Relaxed structures from a DFT study of the reaction GeCl2(g) → GeCl2* (addition to dangling bonds; the Ge atom bridges the two sites) at neighbouring atoms of two dimers in one row (bare Ge and bare Ge) on clean Ge(001)-2×1

They can include metastable forms and reference structures, such as a clean host or a free molecule. Learned potentials proposed many of the starting structures, and made any amorphous part.

A slab (Cl2Ge113H32), relaxed in r2SCAN+rVV10 with the first 64 atoms held:
147
Lattice="16.001 0 0 0 16.001 0 0 0 27.5" pbc="T T F"
H 2 0.829 6
H 6 0.829 6
H 10.001 0.829 6
H 14.001 0.829 6
H 2 3.171 6
H 6 3.171 6
H 10.001 3.171 6
H 14.001 3.171 6
H 2 4.829 6
H 6 4.829 6
H 10.001 4.829 6
H 14.001 4.829 6
H 2 7.171 6
H 6 7.171 6
H 10.001 7.171 6
H 14.001 7.171 6
H 2 8.83 6
H 6 8.83 6
H 10.001 8.83 6
H 14.001 8.83 6
H 2 11.172 6
H 6 11.172 6
H 10.001 11.172 6
H 14.001 11.172 6
H 2 12.83 6
H 6 12.83 6
H 10.001 12.83 6
H 14.001 12.83 6
H 2 15.172 6
H 6 15.172 6
H 10.001 15.172 6
H 14.001 15.172 6
Ge 2 2 7
Ge 6 2 7
Ge 10.001 2 7
Ge 14.001 2 7
Ge 2 6 7
Ge 6 6 7
Ge 10.001 6 7
Ge 14.001 6 7
Ge 2 10.001 7
Ge 6 10.001 7
Ge 10.001 10.001 7
Ge 14.001 10.001 7
Ge 2 14.001 7
Ge 6 14.001 7
Ge 10.001 14.001 7
Ge 14.001 14.001 7
Ge 0 2 8.414
Ge 4 2 8.414
Ge 8.001 2 8.414
Ge 12.001 2 8.414
Ge 0 6 8.414
Ge 4 6 8.414
Ge 8.001 6 8.414
Ge 12.001 6 8.414
Ge 0 10.001 8.414
Ge 4 10.001 8.414
Ge 8.001 10.001 8.414
Ge 12.001 10.001 8.414
Ge 0 14.001 8.414
Ge 4 14.001 8.414
Ge 8.001 14.001 8.414
Ge 12.001 14.001 8.414
Ge 4.064 0 9.824
Ge 7.988 0 9.826
Ge 12.067 0 9.822
Ge 15.991 0 9.823
Ge 4.012 4.001 9.826
Ge 7.936 4.001 9.826
Ge 12.015 3.998 9.821
Ge 15.938 4 9.821
Ge 4.065 8 9.827
Ge 7.983 8.001 9.825
Ge 12.064 8 9.822
Ge 15.991 8.001 9.824
Ge 4.012 12 9.826
Ge 7.936 12 9.826
Ge 12.015 12.002 9.821
Ge 15.937 12.002 9.822
Ge 2.034 0 11.145
Ge 10.036 0.001 11.142
Ge 1.966 4.001 11.145
Ge 9.97 3.996 11.142
Ge 2.034 8.001 11.148
Ge 10.029 8.001 11.142
Ge 1.966 11.999 11.145
Ge 9.97 12.004 11.142
Ge 6.031 0 11.331
Ge 14.035 0 11.326
Ge 5.969 4.002 11.335
Ge 13.969 3.997 11.323
Ge 6.03 8.001 11.339
Ge 14.032 8.001 11.323
Ge 5.969 11.999 11.335
Ge 13.968 12.004 11.323
Ge 2.001 2 12.535
Ge 10.003 1.999 12.536
Ge 1.998 5.999 12.537
Ge 10.013 6 12.525
Ge 1.998 10.002 12.539
Ge 10.012 10.002 12.526
Ge 2.001 13.999 12.532
Ge 10.004 14.003 12.533
Ge 5.996 2 12.793
Ge 14.004 1.998 12.785
Ge 5.994 6.002 12.808
Ge 13.991 5.997 12.776
Ge 5.994 10 12.806
Ge 13.991 10.004 12.775
Ge 5.996 14.001 12.794
Ge 14.004 14.003 12.786
Ge 3.91 1.874 14.133
Ge 11.922 1.867 14.126
Ge 0.086 2.129 14.127
Ge 8.086 2.121 14.126
Ge 8.108 5.844 14.103
Ge 0.069 5.862 14.115
Ge 3.903 6.137 14.144
Ge 11.916 6.14 14.123
Ge 3.904 9.868 14.144
Ge 11.916 9.862 14.124
Ge 0.067 10.138 14.116
Ge 8.108 10.153 14.102
Ge 0.088 13.871 14.126
Ge 8.087 13.877 14.124
Ge 3.909 14.13 14.133
Ge 11.92 14.136 14.125
Ge 0.986 0 14.913
Ge 3.009 4.005 14.921
Ge 11.028 4.002 14.893
Ge 0.944 8 14.88
Ge 3.01 11.999 14.922
Ge 11.026 12.001 14.892
Ge 8.991 15.999 14.921
Ge 8.928 7.999 15.026
Ge 3.375 0.002 15.745
Ge 11.385 0.001 15.744
Ge 0.613 4.002 15.741
Ge 8.643 3.999 15.718
Ge 3.316 8.002 15.746
Ge 0.613 11.998 15.741
Ge 8.642 11.999 15.718
Ge 11.394 8.001 15.762
Ge 7.426 7.992 17.051
Cl 6.092 6.3 17.384
Cl 6.094 9.685 17.389

A slab (Cl2Ge113H32), relaxed in r2SCAN+rVV10 with the first 64 atoms held:
147
Lattice="16.001 0 0 0 16.001 0 0 0 27.5" pbc="T T F"
H 2 0.829 6
H 6 0.829 6
H 10.001 0.829 6
H 14.001 0.829 6
H 2 3.171 6
H 6 3.171 6
H 10.001 3.171 6
H 14.001 3.171 6
H 2 4.829 6
H 6 4.829 6
H 10.001 4.829 6
H 14.001 4.829 6
H 2 7.171 6
H 6 7.171 6
H 10.001 7.171 6
H 14.001 7.171 6
H 2 8.83 6
H 6 8.83 6
H 10.001 8.83 6
H 14.001 8.83 6
H 2 11.172 6
H 6 11.172 6
H 10.001 11.172 6
H 14.001 11.172 6
H 2 12.83 6
H 6 12.83 6
H 10.001 12.83 6
H 14.001 12.83 6
H 2 15.172 6
H 6 15.172 6
H 10.001 15.172 6
H 14.001 15.172 6
Ge 2 2 7
Ge 6 2 7
Ge 10.001 2 7
Ge 14.001 2 7
Ge 2 6 7
Ge 6 6 7
Ge 10.001 6 7
Ge 14.001 6 7
Ge 2 10.001 7
Ge 6 10.001 7
Ge 10.001 10.001 7
Ge 14.001 10.001 7
Ge 2 14.001 7
Ge 6 14.001 7
Ge 10.001 14.001 7
Ge 14.001 14.001 7
Ge 0 2 8.414
Ge 4 2 8.414
Ge 8.001 2 8.414
Ge 12.001 2 8.414
Ge 0 6 8.414
Ge 4 6 8.414
Ge 8.001 6 8.414
Ge 12.001 6 8.414
Ge 0 10.001 8.414
Ge 4 10.001 8.414
Ge 8.001 10.001 8.414
Ge 12.001 10.001 8.414
Ge 0 14.001 8.414
Ge 4 14.001 8.414
Ge 8.001 14.001 8.414
Ge 12.001 14.001 8.414
Ge 4.056 -0.002 9.82
Ge 7.976 0.004 9.823
Ge 12.055 0.004 9.829
Ge 4.013 3.998 9.823
Ge 7.945 4.001 9.822
Ge 12.028 3.992 9.811
Ge 15.946 3.999 9.819
Ge 4.061 8.006 9.819
Ge 7.99 8 9.834
Ge 12.066 8.003 9.821
Ge 15.998 8.004 9.821
Ge 4.019 11.996 9.835
Ge 7.938 12 9.834
Ge 11.997 12.003 9.832
Ge 15.933 12.001 9.821
Ge 15.989 15.999 9.819
Ge 2.028 -0.001 11.144
Ge 1.971 4.006 11.146
Ge 9.99 4.008 11.124
Ge 2.037 8.003 11.148
Ge 1.963 11.996 11.141
Ge 10.015 0 11.152
Ge 10.046 8.032 11.153
Ge 9.958 11.979 11.177
Ge 5.975 4.011 11.326
Ge 13.978 3.998 11.316
Ge 6.017 8.021 11.325
Ge 14.039 8.017 11.31
Ge 13.961 12.003 11.318
Ge 6.02 15.987 11.327
Ge 14.033 15.987 11.318
Ge 5.978 11.973 11.355
Ge 2 2.001 12.529
Ge 9.984 2.027 12.536
Ge 2.01 6.001 12.54
Ge 10.022 5.995 12.499
Ge 1.987 10.003 12.542
Ge 1.997 13.998 12.528
Ge 9.998 14.008 12.548
Ge 9.949 9.992 12.598
Ge 14.023 6.011 12.75
Ge 5.955 1.998 12.771
Ge 14.03 1.986 12.762
Ge 5.961 6.019 12.768
Ge 13.969 10.012 12.778
Ge 5.986 13.99 12.796
Ge 13.997 13.995 12.789
Ge 6.028 9.981 12.852
Ge 8.089 6.145 13.989
Ge 11.939 1.815 14.077
Ge 3.893 1.886 14.138
Ge 8.034 1.957 14.126
Ge 0.093 2.135 14.125
Ge 0.079 5.88 14.105
Ge 11.959 6.223 14.081
Ge 11.904 9.845 14.141
Ge 3.903 9.869 14.136
Ge 0.047 10.151 14.112
Ge 8.067 13.798 14.143
Ge 0.084 13.874 14.124
Ge 3.901 14.13 14.132
Ge 11.911 14.098 14.133
Ge 3.907 6.165 14.159
Ge 8.115 9.986 14.232
Ge 11.297 4.024 14.825
Ge 0.988 0.002 14.908
Ge 3.015 4.029 14.924
Ge 0.939 8.024 14.874
Ge 3.002 11.997 14.914
Ge 10.995 11.964 14.912
Ge 9.026 15.882 14.957
Ge 8.828 4.096 15.079
Ge 8.824 7.937 15.486
Ge 3.376 0.004 15.747
Ge 0.61 4.018 15.735
Ge 8.624 11.942 15.749
Ge 0.607 12.003 15.738
Ge 11.421 15.985 15.748
Ge 3.301 8.026 15.758
Ge 11.405 7.992 15.766
Cl 5.93 6.468 17.013
Cl 8.781 4.657 17.363
Ge 7.976 7.031 17.74

A slab (Cl2Ge113H34), relaxed in r2SCAN+rVV10 with the first 64 atoms held:
149
Lattice="16.001 0 0 0 16.001 0 0 0 27.5" pbc="T T F"
H 2 0.829 6
H 6 0.829 6
H 10.001 0.829 6
H 14.001 0.829 6
H 2 3.171 6
H 6 3.171 6
H 10.001 3.171 6
H 14.001 3.171 6
H 2 4.829 6
H 6 4.829 6
H 10.001 4.829 6
H 14.001 4.829 6
H 2 7.171 6
H 6 7.171 6
H 10.001 7.171 6
H 14.001 7.171 6
H 2 8.83 6
H 6 8.83 6
H 10.001 8.83 6
H 14.001 8.83 6
H 2 11.172 6
H 6 11.172 6
H 10.001 11.172 6
H 14.001 11.172 6
H 2 12.83 6
H 6 12.83 6
H 10.001 12.83 6
H 14.001 12.83 6
H 2 15.172 6
H 6 15.172 6
H 10.001 15.172 6
H 14.001 15.172 6
Ge 2 2 7
Ge 6 2 7
Ge 10.001 2 7
Ge 14.001 2 7
Ge 2 6 7
Ge 6 6 7
Ge 10.001 6 7
Ge 14.001 6 7
Ge 2 10.001 7
Ge 6 10.001 7
Ge 10.001 10.001 7
Ge 14.001 10.001 7
Ge 2 14.001 7
Ge 6 14.001 7
Ge 10.001 14.001 7
Ge 14.001 14.001 7
Ge 0 2 8.414
Ge 4 2 8.414
Ge 8.001 2 8.414
Ge 12.001 2 8.414
Ge 0 6 8.414
Ge 4 6 8.414
Ge 8.001 6 8.414
Ge 12.001 6 8.414
Ge 0 10.001 8.414
Ge 4 10.001 8.414
Ge 8.001 10.001 8.414
Ge 12.001 10.001 8.414
Ge 0 14.001 8.414
Ge 4 14.001 8.414
Ge 8.001 14.001 8.414
Ge 12.001 14.001 8.414
Ge 7.982 0.001 9.829
Ge 15.977 -0.001 9.831
Ge 4.019 4.003 9.835
Ge 7.939 4.003 9.833
Ge 11.996 4.004 9.836
Ge 15.935 4 9.823
Ge 4.055 7.992 9.816
Ge 7.982 7.995 9.816
Ge 12.072 7.987 9.807
Ge 15.994 7.998 9.823
Ge 4.009 12.007 9.818
Ge 7.953 12.004 9.818
Ge 12.039 12.016 9.805
Ge 15.949 12.005 9.82
Ge 4.06 15.999 9.83
Ge 12.04 15.995 9.841
Ge 1.965 3.997 11.145
Ge 2.034 7.998 11.149
Ge 10.04 7.969 11.106
Ge 1.973 11.997 11.149
Ge 10.003 12.039 11.108
Ge 2.025 15.998 11.148
Ge 9.954 4.023 11.184
Ge 10.003 15.987 11.182
Ge 6.032 -0.001 11.342
Ge 13.964 3.994 11.326
Ge 6.017 7.978 11.312
Ge 14.032 7.998 11.315
Ge 5.973 12.01 11.304
Ge 13.986 12.017 11.32
Ge 14.015 15.993 11.342
Ge 5.981 4.011 11.355
Ge 10.119 10.004 12.375
Ge 1.994 1.998 12.537
Ge 1.988 5.995 12.536
Ge 2.028 9.997 12.541
Ge 1.993 13.998 12.538
Ge 9.992 2.005 12.556
Ge 9.936 6.033 12.579
Ge 9.99 13.981 12.578
Ge 5.974 9.999 12.718
Ge 5.993 2 12.807
Ge 13.997 2 12.797
Ge 6.009 6.013 12.838
Ge 14.003 5.999 12.779
Ge 14.048 10.004 12.754
Ge 5.983 13.987 12.804
Ge 13.978 13.999 12.817
Ge 8.175 9.995 13.774
Ge 11.937 10.012 14.008
Ge 3.902 1.869 14.138
Ge 11.911 1.864 14.149
Ge 0.083 2.121 14.134
Ge 0.076 5.863 14.135
Ge 11.902 6.043 14.099
Ge 3.899 6.133 14.135
Ge 3.939 9.863 14.144
Ge 0.106 10.125 14.122
Ge 0.08 13.858 14.135
Ge 3.899 14.125 14.138
Ge 11.868 14.086 14.142
Ge 8.079 2.144 14.154
Ge 8.087 5.946 14.235
Ge 8.055 13.931 14.196
Ge 3.003 4.002 14.92
Ge 0.984 7.991 14.907
Ge 3.028 11.987 14.93
Ge 0.98 15.989 14.918
Ge 9.038 0.042 14.982
Ge 10.958 3.966 14.959
Ge 11.225 8.071 15.313
Ge 8.721 8.162 15.301
Ge 8.816 11.804 15.299
Ge 11.309 11.987 15.289
Ge 0.611 3.992 15.749
Ge 8.586 4.012 15.788
Ge 3.37 7.998 15.757
Ge 0.628 11.988 15.752
Ge 3.37 15.998 15.753
Ge 11.424 15.981 15.754
H 11.778 8.09 16.748
H 11.794 11.901 16.745
Ge 8.178 10.013 16.985
Cl 5.994 10.104 17.228
Cl 8.981 10.001 19.012

A slab (Cl2Ge113H32), relaxed in r2SCAN+rVV10 with the first 64 atoms held:
147
Lattice="16.001 0 0 0 16.001 0 0 0 27.5" pbc="T T F"
H 2 0.829 6
H 6 0.829 6
H 10.001 0.829 6
H 14.001 0.829 6
H 2 3.171 6
H 6 3.171 6
H 10.001 3.171 6
H 14.001 3.171 6
H 2 4.829 6
H 6 4.829 6
H 10.001 4.829 6
H 14.001 4.829 6
H 2 7.171 6
H 6 7.171 6
H 10.001 7.171 6
H 14.001 7.171 6
H 2 8.83 6
H 6 8.83 6
H 10.001 8.83 6
H 14.001 8.83 6
H 2 11.172 6
H 6 11.172 6
H 10.001 11.172 6
H 14.001 11.172 6
H 2 12.83 6
H 6 12.83 6
H 10.001 12.83 6
H 14.001 12.83 6
H 2 15.172 6
H 6 15.172 6
H 10.001 15.172 6
H 14.001 15.172 6
Ge 2 2 7
Ge 6 2 7
Ge 10.001 2 7
Ge 14.001 2 7
Ge 2 6 7
Ge 6 6 7
Ge 10.001 6 7
Ge 14.001 6 7
Ge 2 10.001 7
Ge 6 10.001 7
Ge 10.001 10.001 7
Ge 14.001 10.001 7
Ge 2 14.001 7
Ge 6 14.001 7
Ge 10.001 14.001 7
Ge 14.001 14.001 7
Ge 0 2 8.414
Ge 4 2 8.414
Ge 8.001 2 8.414
Ge 12.001 2 8.414
Ge 0 6 8.414
Ge 4 6 8.414
Ge 8.001 6 8.414
Ge 12.001 6 8.414
Ge 0 10.001 8.414
Ge 4 10.001 8.414
Ge 8.001 10.001 8.414
Ge 12.001 10.001 8.414
Ge 0 14.001 8.414
Ge 4 14.001 8.414
Ge 8.001 14.001 8.414
Ge 12.001 14.001 8.414
Ge 4.06 -0.001 9.827
Ge 15.984 0.002 9.825
Ge 4.016 4.004 9.836
Ge 7.938 4.004 9.836
Ge 11.992 4.005 9.841
Ge 15.929 4.002 9.825
Ge 4.056 7.991 9.814
Ge 7.991 7.997 9.824
Ge 12.079 7.988 9.811
Ge 15.996 7.998 9.82
Ge 4.01 12.006 9.818
Ge 7.948 12.002 9.819
Ge 12.043 12.016 9.803
Ge 15.949 12.004 9.82
Ge 7.982 15.996 9.831
Ge 12.049 15.994 9.837
Ge 2.027 0 11.147
Ge 1.961 4 11.145
Ge 2.035 7.998 11.145
Ge 10.053 7.954 11.121
Ge 1.973 11.996 11.149
Ge 10.005 12.024 11.101
Ge 9.95 4.026 11.194
Ge 10.013 15.988 11.177
Ge 6.027 0.005 11.339
Ge 14.025 0.009 11.331
Ge 13.958 4.007 11.332
Ge 6.015 7.973 11.308
Ge 14.043 7.992 11.316
Ge 5.969 12.007 11.31
Ge 13.984 12.01 11.321
Ge 5.977 4.019 11.354
Ge 10.097 10.004 12.397
Ge 1.992 2 12.537
Ge 1.985 5.999 12.536
Ge 2.021 9.996 12.539
Ge 1.992 13.999 12.532
Ge 9.991 1.995 12.552
Ge 9.936 6.027 12.618
Ge 9.968 13.959 12.582
Ge 5.956 9.986 12.717
Ge 5.989 2.007 12.802
Ge 13.989 2.008 12.794
Ge 6.013 6.018 12.844
Ge 13.972 6.005 12.796
Ge 14.033 10 12.755
Ge 5.965 13.995 12.796
Ge 14.01 14.01 12.79
Ge 8.143 9.982 13.79
Ge 3.9 1.874 14.137
Ge 11.901 1.909 14.139
Ge 0.076 2.13 14.131
Ge 8.073 2.169 14.144
Ge 0.063 5.868 14.124
Ge 3.897 6.137 14.133
Ge 11.951 9.818 14.065
Ge 3.927 9.858 14.145
Ge 0.097 10.122 14.115
Ge 0.089 13.866 14.135
Ge 3.89 14.126 14.138
Ge 11.924 14.166 14.139
Ge 11.896 6.186 14.157
Ge 8.027 13.949 14.188
Ge 8.077 5.984 14.262
Ge 0.979 0.001 14.917
Ge 2.999 4.007 14.917
Ge 10.995 4.054 14.916
Ge 0.977 7.99 14.904
Ge 3.021 11.984 14.924
Ge 11.178 11.969 14.853
Ge 9.002 0.063 14.971
Ge 8.869 8.17 15.281
Ge 8.734 11.821 15.305
Ge 0.607 4.002 15.742
Ge 0.621 11.985 15.745
Ge 3.369 0.002 15.751
Ge 11.396 0.031 15.767
Ge 8.626 4.027 15.77
Ge 3.363 7.996 15.76
Ge 11.407 8.066 15.784
Ge 8.179 9.974 16.986
Cl 5.99 10.177 17.177
Cl 8.934 10.099 19.03
